Relaxed structures: Cmcm InBr(010) on P3221 SiO2(01-11)

5 cells of InBr(010) on 3 of SiO2(01-11), with [20-1] along [10-1-1]; the film is strained by +2.0% and −3.9% in the plane and +1.2% along its normal. The learned potential PET-MAD placed the film on the substrate, for up to three pairs of terminations. DFT then relaxed up to 6 Å on each side of the interface, with the rest of the substrate held and the rest of the film rigid, and the same atoms of each slab alone.

The interface (40 Br, 40 In, 108 O and 54 Si atoms), relaxed in r2SCAN+rVV10:
242
Lattice="7.311 6.8404 0 -7.311 6.8404 0 0 0 57.6" pbc="T T F"
O -1.329 5.478 6.921
O 3.545 5.478 6.921
O 1.108 12.318 6.921
O -3.066 3.472 7.72
O 1.808 3.472 7.72
O -0.629 10.313 7.72
Si -2.143 4.816 8.036
Si 2.731 4.816 8.036
Si 0.294 11.656 8.036
O -0.113 1.616 8.186
O -2.55 8.456 8.186
O 2.324 8.456 8.186
Si 1.31 2.265 8.606
Si -1.127 9.106 8.606
Si 3.747 9.106 8.606
O -5.008 7.83 8.734
O -0.134 7.83 8.734
O 4.74 7.83 8.734
O -3.228 5.864 8.825
O 1.646 5.864 8.825
O -0.791 12.705 8.825
Si -3.504 7.403 8.891
Si 1.37 7.403 8.891
Si 6.244 7.403 8.891
O -1.294 4.306 9.393
O 3.58 4.306 9.393
O 1.143 11.146 9.393
O 1.1 2.708 10.167
O -1.337 9.549 10.167
O 3.537 9.549 10.167
O -0.722 0.84 10.837
O -3.159 7.68 10.837
O 1.715 7.68 10.837
Si -1.28 4.703 10.925
Si 3.594 4.703 10.925
Si 1.157 11.543 10.925
O -5.162 5.973 11.208
O -0.288 5.973 11.208
O 4.586 5.973 11.208
Si 0.173 2.236 11.359
Si -2.264 9.077 11.359
Si 2.61 9.077 11.359
O -2.695 5.136 11.56
O 2.179 5.136 11.56
O -0.258 11.976 11.56
O -0.857 3.386 11.788
Si -3.714 6.329 11.779
Si 1.16 6.329 11.779
Si 6.034 6.329 11.779
O -3.294 10.226 11.788
O 1.58 10.226 11.788
O 1.107 1.922 12.614
O -1.33 8.762 12.614
O 3.544 8.762 12.614
O -3.767 6.646 13.355
O 1.107 6.646 13.355
O 5.981 6.646 13.355
Si 1.132 2.183 14.21
Si -1.305 9.024 14.21
Si 3.569 9.024 14.21
O -0.762 5.115 14.358
O 4.112 5.115 14.358
O 1.675 11.955 14.358
O -2.782 3.445 14.53
O 2.092 3.444 14.53
O -0.345 10.285 14.53
Si -4.701 6.402 14.645
Si 0.173 6.402 14.645
Si 5.047 6.402 14.645
O -0.345 2.519 14.76
O -2.782 9.36 14.76
O 2.092 9.36 14.76
O -5.636 7.689 14.932
O -0.762 7.689 14.932
O 4.112 7.689 14.932
Si -1.305 3.78 15.081
Si 3.569 3.78 15.081
Si 1.132 10.621 15.081
O -3.767 6.158 15.936
O 1.107 6.158 15.936
O 5.981 6.158 15.936
O -1.33 4.042 16.676
O 3.544 4.042 16.676
O 1.107 10.882 16.676
Si -3.742 6.419 17.531
Si 1.132 6.419 17.531
Si 6.006 6.419 17.531
O 1.675 2.51 17.68
O -0.762 9.351 17.68
O 4.112 9.351 17.68
O -0.345 0.84 17.852
O -2.782 7.68 17.852
O 2.092 7.68 17.852
Si -2.264 3.797 17.967
Si 2.61 3.797 17.967
Si 0.173 10.638 17.967
O -5.219 6.755 18.082
O -0.345 6.755 18.082
O 4.529 6.755 18.082
O -3.199 5.085 18.254
O 1.675 5.085 18.254
O -0.762 11.925 18.254
Si 1.132 1.176 18.402
Si -1.305 8.016 18.402
Si 3.569 8.016 18.402
O -1.33 3.553 19.257
O 3.544 3.553 19.257
O 1.107 10.393 19.257
O 1.107 1.437 19.998
O -1.33 8.277 19.998
O 3.544 8.277 19.998
Si -1.292 3.811 20.858
Si 3.576 3.815 20.858
Si 1.131 10.649 20.856
O -3.217 6.728 21.03
O 1.696 6.745 20.956
O 6.548 6.743 20.983
O -5.214 5.059 21.171
O -0.333 5.077 21.154
O 4.539 5.069 21.196
Si 0.183 1.178 21.294
Si -2.275 8.014 21.282
Si 2.616 8.03 21.289
O -2.771 4.138 21.405
O 2.096 4.151 21.398
O -0.345 10.987 21.403
O -0.735 2.48 21.584
O -3.194 9.313 21.577
O 1.677 9.316 21.586
Si 1.143 5.425 21.707
Si -1.292 12.258 21.74
Si -3.746 5.382 21.759
O -6.181 7.73 22.568
O -1.331 7.744 22.558
O 3.566 7.801 22.574
O 6.042 5.716 23.323
O 1.139 5.757 23.276
O -3.797 5.577 23.35
Si -1.191 8.065 24.127
Si 1.242 1.2 24.152
Si 3.688 8.079 24.158
O 2.222 2.486 24.344
O -0.677 4.222 24.335
O -0.197 9.344 24.277
O -2.655 2.501 24.445
O 4.195 4.225 24.363
O -0.213 1.601 24.728
Si 0.326 5.48 24.656
Si 5.214 5.474 24.7
Si -4.509 5.465 24.808
O 2.229 8.415 24.785
O -2.633 8.46 24.762
O 1.761 11.034 24.78
O -0.624 6.793 24.919
O 4.221 6.766 24.92
Si -1.189 2.867 25.038
O -5.467 6.788 24.955
Si -3.659 9.694 24.956
Si 1.169 9.595 25.085
O 1.29 5.192 25.868
O -3.457 5.338 25.983
O -1.203 12.062 25.97
Br 0.617 9.222 27.238
Br -3.864 9.866 27.19
In 2.458 6.23 27.275
In -1.136 3.138 27.591
In -3.093 6.652 27.623
In -1.328 12.016 28.081
Br -0.498 5.489 28.597
Br 0.43 1.433 28.824
In -5.499 5.199 28.818
Br 3.976 9.596 28.944
In 2.621 5.321 30.49
Br 1.185 7.98 31.208
Br -3.258 9.329 31.169
Br -4.695 5.282 31.491
Br 5.269 6.559 31.512
Br -0.228 3.882 31.781
In -1.533 6.621 31.941
In 1.244 1.349 32.049
In -0.63 10.673 31.981
In 4.04 9.246 32.08
In -1.055 1.802 34.528
In 4.794 4.539 34.528
In 0.407 5.907 34.528
In -3.98 7.275 34.528
In 1.869 10.011 34.528
Br 1.861 3.171 35.164
Br -2.525 4.539 35.164
Br 3.324 7.275 35.164
Br -1.063 8.643 35.164
Br 0.399 12.747 35.164
Br -1.063 1.802 37.534
Br 4.786 4.538 37.534
Br 0.399 5.906 37.534
Br -3.988 7.274 37.534
Br 1.861 10.011 37.534
In 1.87 3.177 38.172
In -2.517 4.545 38.172
In 3.332 7.282 38.172
In -1.055 8.65 38.172
In 0.408 12.754 38.172
In -0.324 3.854 40.706
In -4.711 5.223 40.706
In 5.525 6.591 40.706
In 1.138 7.959 40.706
In -3.249 9.327 40.706
Br 1.13 1.119 41.343
Br 2.593 5.223 41.343
Br -1.794 6.591 41.343
Br 4.055 9.327 41.343
Br -0.332 10.695 41.343
Br -0.332 3.854 43.713
Br -4.719 5.222 43.713
Br 5.517 6.59 43.713
Br 1.13 7.958 43.713
Br -3.257 9.327 43.713
In 1.139 1.125 44.351
In 2.601 5.229 44.351
In -1.786 6.598 44.351
In 4.063 9.334 44.351
In -0.323 10.702 44.351
In -1.053 1.8 46.922
In 4.796 4.536 46.922
In 0.409 5.904 46.922
In -3.978 7.272 46.922
In 1.871 10.008 46.922
Br 1.849 3.173 47.561
Br -2.537 4.541 47.561
Br 3.311 7.277 47.561
Br -1.075 8.646 47.561
Br 0.387 12.75 47.561
Br -1.072 1.794 49.92
Br 4.777 4.53 49.92
Br 0.391 5.898 49.92
Br -3.996 7.266 49.92
Br 1.853 10.002 49.92
In 1.86 3.162 50.575
In -2.527 4.53 50.575
In 3.322 7.266 50.575
In -1.065 8.634 50.575
In 0.398 12.739 50.575

The strained slab of Cmcm InBr(010) alone (40 Br and 40 In atoms), relaxed in r2SCAN+rVV10:
80
Lattice="7.311 6.8404 0 -7.311 6.8404 0 0 0 35.84" pbc="T T F"
In -0.282 3.753 6.794
In -4.665 5.125 6.792
In 5.566 6.488 6.79
In 1.177 7.861 6.792
In -3.209 9.229 6.793
Br 2.638 5.135 7.442
Br -1.752 6.5 7.441
Br -6.135 7.869 7.44
Br 4.096 9.237 7.439
Br -0.29 10.604 7.44
Br -0.29 3.767 9.803
Br -4.678 5.134 9.802
Br 5.557 6.503 9.798
Br 1.173 7.87 9.8
Br -3.216 9.238 9.801
In 2.644 5.135 10.439
In -1.744 6.506 10.44
In -6.132 7.872 10.438
In 4.107 9.242 10.439
In -0.281 10.608 10.438
In -1.007 1.712 13.003
In 0.456 5.816 13.003
In -3.931 7.185 13.003
In 1.918 9.921 13.003
In -2.469 11.289 13.003
Br 1.91 3.081 13.64
Br -2.477 4.449 13.64
Br 3.372 7.185 13.64
Br -1.014 8.553 13.64
Br 0.448 12.657 13.64
Br -1.015 1.712 16.009
Br 0.448 5.816 16.009
Br -3.939 7.184 16.009
Br 1.91 9.921 16.009
Br -2.477 11.289 16.009
In 1.919 3.087 16.648
In -2.468 4.455 16.648
In 3.381 7.191 16.648
In -1.006 8.559 16.648
In 0.456 12.664 16.648
In -0.275 3.764 19.182
In -4.662 5.133 19.182
In 5.573 6.501 19.182
In 1.187 7.869 19.182
In -3.2 9.237 19.182
Br 2.641 5.133 19.819
Br -1.745 6.501 19.819
Br -6.132 7.869 19.819
Br 4.103 9.237 19.819
Br -0.283 10.605 19.819
Br -0.284 3.764 22.188
Br -4.67 5.132 22.188
Br 5.565 6.5 22.188
Br 1.179 7.868 22.188
Br -3.208 9.236 22.188
In 2.65 5.139 22.827
In -1.737 6.507 22.827
In -6.124 7.875 22.827
In 4.112 9.244 22.827
In -0.275 10.612 22.827
In -1.004 1.709 25.398
In 0.458 5.814 25.398
In -3.929 7.182 25.398
In 1.92 9.918 25.398
In -2.467 11.286 25.398
Br 1.898 3.083 26.037
Br -2.489 4.451 26.037
Br 3.36 7.187 26.037
Br -1.026 8.555 26.037
Br 0.436 12.66 26.037
Br -1.023 1.704 28.396
Br 0.439 5.808 28.396
Br -3.947 7.176 28.396
Br 1.901 9.912 28.396
Br -2.485 11.28 28.396
In 1.909 3.072 29.05
In -2.478 4.44 29.05
In 3.371 7.176 29.05
In -1.016 8.544 29.05
In 0.446 12.648 29.05
